Relaxed crystal structures

CaCrO4 (I41/amd), relaxed in PBE:
{"group": "I4_1/amd", "origin": 2, "cell": {"a": 7.335, "c": 6.304}, "sites": [["Ca", "4a", 0, 0.75, 0.125], ["Cr", "4b", 0, 0.25, 0.375], ["O", "16h", 0, 0.0711, 0.2153]]}

RbLiCrO4 (P31c), relaxed in r2SCAN:
{"group": "P31c", "cell": {"a": 5.364, "c": 9.187}, "sites": [["Rb", "2a", 0, 0, 0], ["Li", "2b", "1/3", "2/3", 0.6846], ["Cr", "2b", "1/3", "2/3", 0.2965], ["O", "2b", "1/3", "2/3", 0.4752], ["O", "6c", 0.3471, 0.3841, 0.2396]]}

Cs2CrO4 (C2/m), relaxed in r2SCAN:
{"group": "C2/m", "cell": {"a": 13.304, "b": 6.22, "c": 8.292, "beta": 118.32}, "sites": [["Cs", "4i", 0.5353, 0, 0.2541], ["Cs", "4i", 0.8511, 0, 0.2539], ["Cr", "4i", 0.1833, 0, 0.2142], ["O", "4i", 0.3237, 0, 0.3376], ["O", "4i", 0.1222, 0, 0.3463], ["O", "8j", 0.1454, 0.2159, 0.0845]]}

Cs2CrO4 (P-3m1), relaxed in r2SCAN:
{"group": "P-3m1", "cell": {"a": 6.406, "c": 8.75}, "sites": [["Cs", "1a", 0, 0, 0], ["Cs", "1b", 0, 0, 0.5], ["Cs", "2d", "1/3", "2/3", 0.8079], ["Cr", "2d", "1/3", "2/3", 0.2927], ["O", "2d", "1/3", "2/3", 0.4784], ["O", "6i", 0.1935, 0.8065, 0.2285]]}

Cs3RbCr2O8 (P-3m1), relaxed in r2SCAN:
{"group": "P-3m1", "cell": {"a": 6.376, "c": 8.371}, "sites": [["Rb", "1a", 0, 0, 0], ["Cs", "1b", 0, 0, 0.5], ["Cs", "2d", "1/3", "2/3", 0.8257], ["Cr", "2d", "1/3", "2/3", 0.2824], ["O", "2d", "1/3", "2/3", 0.4762], ["O", "6i", 0.1931, 0.8069, 0.2145]]}

Rb2CrO4 (C2/m), relaxed in r2SCAN:
{"group": "C2/m", "cell": {"a": 12.579, "b": 5.973, "c": 7.719, "beta": 115.35}, "sites": [["Rb", "4i", 0.5205, 0, 0.2457], ["Rb", "4i", 0.8437, 0, 0.2541], ["Cr", "4i", 0.175, 0, 0.2164], ["O", "4i", 0.3177, 0, 0.3549], ["O", "4i", 0.0984, 0, 0.3439], ["O", "8j", 0.1427, 0.2242, 0.0806]]}

Cs2CrO4 (Cmcm), relaxed in r2SCAN:
{"group": "Cmcm", "cell": {"a": 6.519, "b": 11.089, "c": 8.861}, "sites": [["Cs", "4a", 0, 0, 0], ["Cs", "4c", 0, 0.6875, 0.25], ["Cr", "4c", 0, 0.3504, 0.25], ["O", "8f", 0, 0.2648, 0.0993], ["O", "8g", 0.2945, 0.9372, 0.25]]}

Cs2CrO4 (P21/m), relaxed in r2SCAN:
{"group": "P2_1/m", "cell": {"a": 6.564, "b": 6.142, "c": 8.715, "beta": 104.38}, "sites": [["Cs", "2e", 0.2146, 0.25, 0.463], ["Cs", "2e", 0.2824, 0.25, 0.974], ["Cr", "2e", 0.7144, 0.25, 0.7751], ["O", "2e", 0.8172, 0.25, 0.9672], ["O", "2e", 0.9029, 0.25, 0.6805], ["O", "4f", 0.4338, 0.533, 0.2726]]}

SrCrO4 (I41/a), relaxed in r2SCAN:
{"group": "I4_1/a", "origin": 2, "cell": {"a": 5.189, "c": 12.325}, "sites": [["Sr", "4b", 0, 0.25, 0.625], ["Cr", "4a", 0, 0.25, 0.125], ["O", "16f", 0.1068, 0.01, 0.1994]]}

CsRbCrO4 (P3m1), relaxed in r2SCAN:
{"group": "P3m1", "cell": {"a": 6.316, "c": 8.353}, "sites": [["Rb", "1a", 0, 0, 0], ["Cs", "1a", 0, 0, 0.5], ["Rb", "1b", "1/3", "2/3", 0.8079], ["Cs", "1c", "2/3", "1/3", 0.1722], ["Cr", "1b", "1/3", "2/3", 0.284], ["Cr", "1c", "2/3", "1/3", 0.7175], ["O", "1b", "1/3", "2/3", 0.4787], ["O", "1c", "2/3", "1/3", 0.5233], ["O", "3d", 0.192, 0.808, 0.2159], ["O", "3d", 0.8083, 0.1917, 0.7853]]}
